Relaxed crystal structures

ScTeSe4 (C2/m), relaxed in rev-vdW-DF2:
{"group": "C2/m", "cell": {"a": 11.791, "b": 3.871, "c": 6.813, "beta": 94.45}, "sites": [["Sc", "2a", 0, 0, 0], ["Te", "2d", 0, 0.5, 0.5], ["Se", "4i", 0.1401, 0, 0.3404], ["Se", "4i", 0.3711, 0, 0.1403]]}

BiTe (P-3m1), relaxed in rev-vdW-DF2:
{"group": "P-3m1", "cell": {"a": 4.457, "c": 24.336}, "sites": [["Bi", "2c", 0, 0, 0.1253], ["Bi", "2d", "1/3", "2/3", 0.2913], ["Bi", "2d", "1/3", "2/3", 0.5345], ["Te", "2c", 0, 0, 0.3625], ["Te", "2d", "1/3", "2/3", 0.0549], ["Te", "2d", "1/3", "2/3", 0.7912]]}

BiSb2Te3 (P-3m1), relaxed in rev-vdW-DF2:
{"group": "P-3m1", "cell": {"a": 4.377, "c": 23.973}, "sites": [["Sb", "2c", 0, 0, 0.1252], ["Sb", "2d", "1/3", "2/3", 0.2877], ["Bi", "2d", "1/3", "2/3", 0.5359], ["Te", "2c", 0, 0, 0.3589], ["Te", "2d", "1/3", "2/3", 0.0549], ["Te", "2d", "1/3", "2/3", 0.793]]}
